Relaxed surfaces of RbAsB2O6 (R-3)

Miller indices refer to the conventional cell with roughly a = 4.7 Å, c = 19.5 Å. A slab's termination, or an adsorbate's site, needn't be the most stable one. Unless it was free, the lattice is the bulk crystal's, which may come from another functional.

A (0001) slab (4 As, 8 B, 24 O and 4 Rb atoms), relaxed in r2SCAN:
40
Lattice="4.6906 0 0 0 8.1243 0 0 0 28.7651" pbc="T T F"
Rb 4.664 8.111 8.263
O 3.808 1.671 10.106
O 1.352 2.457 10.079
O 4.212 4.005 10.139
O 1.445 5.723 10.108
O 3.693 6.52 10.133
O 1.911 8.061 10.066
B 0.005 2.732 10.195
B 2.341 6.748 10.214
As 2.34 1.377 11.16
As 0.006 5.395 11.178
B 2.353 4.065 12.139
B 4.683 8.122 12.126
O 3.331 0.247 12.215
O 0.882 1.046 12.21
O 2.805 2.767 12.235
O 1.005 4.31 12.249
O 0.462 6.834 12.232
O 3.243 5.107 12.252
Rb 0.002 2.702 14.384
Rb 2.343 6.777 14.382
O 1.884 2.645 16.534
O 3.793 4.372 16.513
O 1.341 5.168 16.516
O 4.231 6.712 16.53
O 1.463 0.308 16.555
O 3.705 1.107 16.55
B 2.353 1.357 16.639
B 4.683 5.414 16.626
As 2.339 4.083 17.587
As 0.005 8.102 17.606
B 0.005 2.731 18.551
O 3.343 2.959 18.632
O 2.824 5.473 18.626
B 2.34 6.747 18.57
O 0.434 1.418 18.699
O 0.9 3.756 18.657
O 0.994 7.021 18.686
O 3.228 7.808 18.659
Rb 2.372 1.368 20.502

A (0001) slab (2 As, 4 B, 12 O and 2 Rb atoms), relaxed in r2SCAN with the first 6 atoms held:
20
Lattice="4.6906 0 0 -2.3453 4.0622 0 0 0 26.6116" pbc="T T F"
Rb 0 2.708 12.229
O 1.456 0.308 14.383
O 3.696 1.107 14.383
O 1.884 2.647 14.383
B 2.345 1.354 14.482
As 0 0 15.445
O -0.875 1.651 8.185
O 1.353 2.479 8.185
B 0 2.708 8.212
O -0.478 3.995 8.185
As 2.345 1.354 9.178
B 0 0 10.177
O 3.35 0.28 10.307
O 0.913 1.021 10.307
O 2.773 2.761 10.307
B 0 2.708 16.424
O 0.441 1.411 16.554
O -1.344 2.975 16.554
O 0.903 3.739 16.554
Rb 2.345 1.354 18.485

A (10-14) slab (4 As, 8 B, 24 O and 4 Rb atoms), relaxed in r2SCAN:
40
Lattice="4.6906 0 0 0 8.4091 0 0 0 27.903" pbc="T T F"
O 4.459 7.121 8.364
Rb 2.181 5.7 8.727
O 1.003 2.596 8.863
B 0.08 8.235 8.922
O 1.508 0.146 9.039
O 3.385 3.077 9.396
As 2.372 1.588 9.538
O 3.918 0.697 9.673
B 0.06 3.155 9.699
O 0.499 3.989 10.691
O 1.924 1.619 11.228
O 3.236 5.159 11.931
B 2.368 2.583 12.143
O 3.716 2.648 12.338
Rb 4.621 8.286 12.302
As 0.005 4.196 12.431
O 1 5.702 12.552
B 2.353 5.778 12.786
O 1.467 3.194 12.953
O 2.816 6.689 13.708
O 4.22 4.336 14.195
O 0.878 7.831 14.95
B 4.682 5.248 15.117
O 1.346 5.324 15.351
As 2.34 6.83 15.472
Rb 2.415 2.739 15.601
O 3.319 8.377 15.565
B 4.668 0.034 15.76
O 3.8 5.866 15.972
O 0.421 0.997 16.675
O 1.846 7.036 17.212
O 3.117 1.919 18.23
B 2.285 7.87 18.204
As 4.664 1.029 18.365
O 3.65 7.948 18.507
O 0.837 2.471 18.864
O 1.342 0.021 19.04
B 2.266 2.79 18.981
Rb 0.164 5.325 19.176
O 2.577 3.905 19.539

A (10-17) slab (10 As, 20 B, 60 O and 10 Rb atoms), relaxed in r2SCAN:
100
Lattice="9.3811 0 0 -2.3453 11.455 0 0 0 27.3055" pbc="T T F"
Rb 7.009 11.341 8.072
O 1.022 8.264 8.407
O 5.724 8.32 8.378
O -1.268 8.893 8.756
O 3.401 8.883 8.78
O 4.505 4.407 8.926
O -0.18 4.382 8.952
B 0.106 9.058 9.041
B 4.755 9.053 9.041
B 0.115 5.615 9.181
B 4.795 5.636 9.164
O 1.538 5.967 9.213
O 6.223 5.986 9.157
As 2.397 7.498 9.311
As 7.09 7.497 9.295
O -0.758 6.649 9.667
O 3.945 6.66 9.682
O 0.505 10.147 9.762
O 5.194 10.135 9.768
Rb 2.3 3.302 10.034
Rb 6.911 3.299 9.999
O 5.597 0.132 10.679
O 0.911 0.156 10.665
O 1.947 7.97 10.934
O 6.633 7.977 10.913
O 3.36 0.825 11.13
O 8.055 0.826 11.097
B 0.024 0.978 11.345
B 4.717 0.966 11.331
As 0.038 10.795 11.401
As 4.701 10.801 11.408
B 2.392 9.149 11.547
B 7.078 9.154 11.539
O -0.956 9.271 11.693
O 3.74 9.266 11.711
O 0.494 2.074 12.007
O 5.184 2.074 11.993
O 1.487 9.95 12.165
O 6.178 9.962 12.152
Rb -0.067 6.598 12.456
Rb 4.625 6.603 12.466
O 3.235 3.516 12.912
O 7.927 3.511 12.911
O -0.461 11.367 13.059
O 4.24 11.369 13.072
O 0.995 4.179 13.387
O 5.683 4.174 13.38
As 4.69 2.671 13.645
B 2.347 4.312 13.593
B 7.035 4.307 13.583
B 2.343 1.039 13.713
B 7.037 1.044 13.722
As 0.001 2.68 13.661
O 3.695 1.172 13.918
O 8.389 1.177 13.925
O 2.806 5.439 14.247
O 7.487 5.437 14.234
O 1.456 1.835 14.394
O 6.144 1.84 14.394
Rb 2.412 10.208 14.85
Rb 7.101 10.203 14.84
O 0.858 6.856 15.141
O 5.548 6.844 15.153
O -0.494 3.277 15.313
O 4.196 3.277 15.299
O -1.394 7.54 15.594
O 3.301 7.535 15.613
B -0.046 7.657 15.758
B 4.649 7.652 15.766
As 2.308 6.011 15.905
As 7.026 6.005 15.898
B -0.026 4.385 15.975
B 4.667 4.373 15.961
O 1.33 4.526 16.176
O 6.017 4.525 16.209
O 0.398 8.836 16.372
O 5.093 8.829 16.392
O -0.907 5.219 16.627
O 3.78 5.195 16.641
Rb 2.391 2.049 17.271
Rb 7.161 2.052 17.306
O 1.84 6.659 17.544
O 6.532 6.671 17.537
O -1.6 10.146 17.624
O 3.103 10.157 17.639
As -0.052 9.308 17.995
As 4.637 9.309 18.011
O 0.807 10.839 18.093
O 5.503 10.82 18.149
B 2.23 11.191 18.124
B 6.931 11.17 18.142
B 2.239 7.748 18.264
B 6.971 7.753 18.265
O 0.185 0.944 18.379
O 4.87 0.969 18.354
O -1.056 7.923 18.525
O 3.614 7.913 18.549
O 1.323 8.542 18.898
O 6.003 8.486 18.927
Rb 4.717 5.465 19.234
